Relaxed crystal structures

Gd2Ni4GaP3 (P4mm), relaxed in r2SCAN:
{"group": "P4mm", "cell": {"a": 3.91, "c": 9.585}, "sites": [["Gd", "1a", 0, 0, 0], ["Gd", "1b", 0.5, 0.5, 0.4847], ["Ni", "2c", 0.5, 0, 0.239], ["Ni", "2c", 0.5, 0, 0.76], ["Ga", "1a", 0, 0, 0.6206], ["P", "1a", 0, 0, 0.3642], ["P", "1b", 0.5, 0.5, 0.1205], ["P", "1b", 0.5, 0.5, 0.871]]}

SmNiPdP2 (I-4m2), relaxed in r2SCAN:
{"group": "I-4m2", "cell": {"a": 4.025, "c": 9.654}, "sites": [["Sm", "2a", 0, 0, 0], ["Ni", "2c", 0, 0.5, 0.25], ["Pd", "2d", 0, 0.5, 0.75], ["P", "4e", 0, 0, 0.3821]]}

NiAsP (Pmn21), relaxed in r2SCAN:
{"group": "Pmn2_1", "cell": {"a": 3.508, "b": 4.567, "c": 5.609}, "sites": [["Ni", "2a", 0, 0.7679, 0], ["P", "2a", 0, 0.9545, 0.3696], ["As", "2a", 0, 0.5491, 0.6216]]}

Ni2Sb3P (Pm), relaxed in r2SCAN:
{"group": "Pm", "cell": {"a": 4.992, "b": 3.776, "c": 6.124, "beta": 92.21}, "sites": [["Ni", "1a", 0.765, 0, 0.02], ["Ni", "1b", 0.2161, 0.5, 0.4849], ["P", "1a", 0.9614, 0, 0.3645], ["Sb", "1a", 0.5435, 0, 0.6216], ["Sb", "1b", 0.0301, 0.5, 0.8568], ["Sb", "1b", 0.4774, 0.5, 0.1473]]}

Ni2SbAs2P (Pm), relaxed in r2SCAN:
{"group": "Pm", "cell": {"a": 4.751, "b": 3.626, "c": 5.835, "beta": 89.78}, "sites": [["Ni", "1a", 0.75, 0, 0], ["Ni", "1b", 0.208, 0.5, 0.4688], ["P", "1a", 0.9563, 0, 0.3421], ["Sb", "1a", 0.5352, 0, 0.6083], ["As", "1b", 0.0329, 0.5, 0.8559], ["As", "1b", 0.4482, 0.5, 0.113]]}

NiAsP (P21/c), relaxed in r2SCAN:
{"group": "P2_1/c", "cell": {"a": 5.758, "b": 5.609, "c": 5.752, "beta": 104.72}, "sites": [["Ni", "4e", 0.2628, 0.01, 0.255], ["P", "4e", 0.3553, 0.3733, 0.1451], ["As", "4e", 0.1522, 0.625, 0.3481]]}

NiAsP (Pbca), relaxed in r2SCAN:
{"group": "Pbca", "cell": {"a": 5.595, "b": 5.68, "c": 11.166}, "sites": [["Ni", "8c", 0.0066, 0.1809, 0.3781], ["As", "8c", 0.1151, 0.0691, 0.1778], ["P", "8c", 0.8702, 0.3188, 0.068]]}
